Relaxed surfaces of ThAs2 (Pnma)

Miller indices refer to the conventional cell with roughly a = 7.3 Å, b = 4.0 Å, c = 9.9 Å. A slab's termination, or an adsorbate's site, needn't be the most stable one. Unless it was free, the lattice is the bulk crystal's, which may come from another functional.

A (210) slab with N added as an adsorbate (24 As, 1 N and 12 Th atoms), relaxed in r2SCAN with the first 18 atoms held:
37
Lattice="9.8151 0 0 0 10.9185 0 0 0 21.9069" pbc="T T F"
As 4.63 5.257 6.671
As 0.278 10.717 6.671
As 9.342 2.086 6.766
Th 6.298 2.723 6.828
As 5.381 7.545 6.766
Th 8.425 8.182 6.828
As 3.435 2.011 7.152
As 1.473 7.471 7.152
As 8.36 5.091 7.266
As 6.363 10.55 7.266
Th 1.677 4.46 7.403
Th 3.231 9.919 7.403
Th 8.474 0.395 9.273
Th 6.249 5.854 9.273
As 6.551 2.8 9.626
As 8.171 8.259 9.626
As 0.472 2.804 9.836
As 4.435 8.263 9.836
As 5.343 10.599 9.538
As 9.334 5.138 9.58
As 1.623 10.604 9.677
As 3.273 5.114 9.792
Th 3.56 2.092 10.149
Th 1.423 7.517 10.083
N 8.505 0.214 11.591
Th 6.64 9.26 12.009
As 1.364 2.867 12.129
Th 8.01 3.347 12.057
As 3.441 8.36 12.128
As 6.385 5.957 12.242
Th 0.965 10.753 12.432
As 0.372 5.789 12.53
As 9.377 8.017 12.45
As 4.25 0.395 12.626
Th 3.554 5.253 12.594
As 5.058 2.701 12.81
As 8.105 0.566 13.452

A (210) slab with N added as an adsorbate (24 As, 1 N and 12 Th atoms), relaxed in r2SCAN with the first 18 atoms held:
37
Lattice="9.8151 0 0 0 10.9185 0 0 0 21.9069" pbc="T T F"
As 4.63 5.257 6.671
As 0.278 10.717 6.671
As 9.342 2.086 6.766
Th 6.298 2.723 6.828
As 5.381 7.545 6.766
Th 8.425 8.182 6.828
As 3.435 2.011 7.152
As 1.473 7.471 7.152
As 8.36 5.091 7.266
As 6.363 10.55 7.266
Th 1.677 4.46 7.403
Th 3.231 9.919 7.403
Th 8.474 0.395 9.273
Th 6.249 5.854 9.273
As 6.551 2.8 9.626
As 8.171 8.259 9.626
As 0.472 2.804 9.836
As 4.435 8.263 9.836
As 5.374 10.595 9.543
As 9.344 5.147 9.557
As 3.244 5.172 9.753
As 1.663 10.638 9.821
Th 1.32 7.554 10.135
Th 3.619 2.158 10.31
Th 8.213 3.528 11.972
Th 6.586 8.908 12.013
As 3.43 8.333 12.111
As 1.346 2.848 12.154
As 8.29 0.501 12.262
N 4.372 3.24 12.266
As 6.44 5.941 12.273
Th 3.55 5.246 12.575
As 0.475 5.865 12.614
Th 1.32 10.658 12.598
As 9.538 8.143 12.785
As 4.446 0.075 12.898
As 5.577 2.162 13.052

A (210) slab (24 As and 12 Th atoms), relaxed in r2SCAN with the first 18 atoms held:
36
Lattice="9.8151 0 0 0 10.9185 0 0 0 21.9069" pbc="T T F"
As 4.63 5.257 6.671
As 0.278 10.717 6.671
As 9.342 2.086 6.766
Th 6.298 2.723 6.828
As 5.381 7.545 6.766
Th 8.425 8.182 6.828
As 3.435 2.011 7.152
As 1.473 7.471 7.152
As 8.36 5.091 7.266
As 6.363 10.55 7.266
Th 1.677 4.46 7.403
Th 3.231 9.919 7.403
Th 8.474 0.395 9.273
Th 6.249 5.854 9.273
As 6.551 2.8 9.626
As 8.171 8.259 9.626
As 0.472 2.804 9.836
As 4.435 8.263 9.836
As 9.343 5.136 9.573
As 5.38 10.594 9.571
As 3.266 5.139 9.778
As 1.644 10.598 9.778
Th 3.569 2.084 10.135
Th 1.343 7.542 10.132
Th 8.136 3.476 12.005
Th 6.582 8.938 12.004
As 1.458 2.844 12.142
As 3.451 8.304 12.141
As 8.348 0.465 12.252
As 6.38 5.928 12.253
As 4.437 0.394 12.64
Th 3.518 5.214 12.579
As 0.469 5.852 12.635
Th 1.395 10.674 12.577
As 5.183 2.681 12.748
As 9.538 8.139 12.734
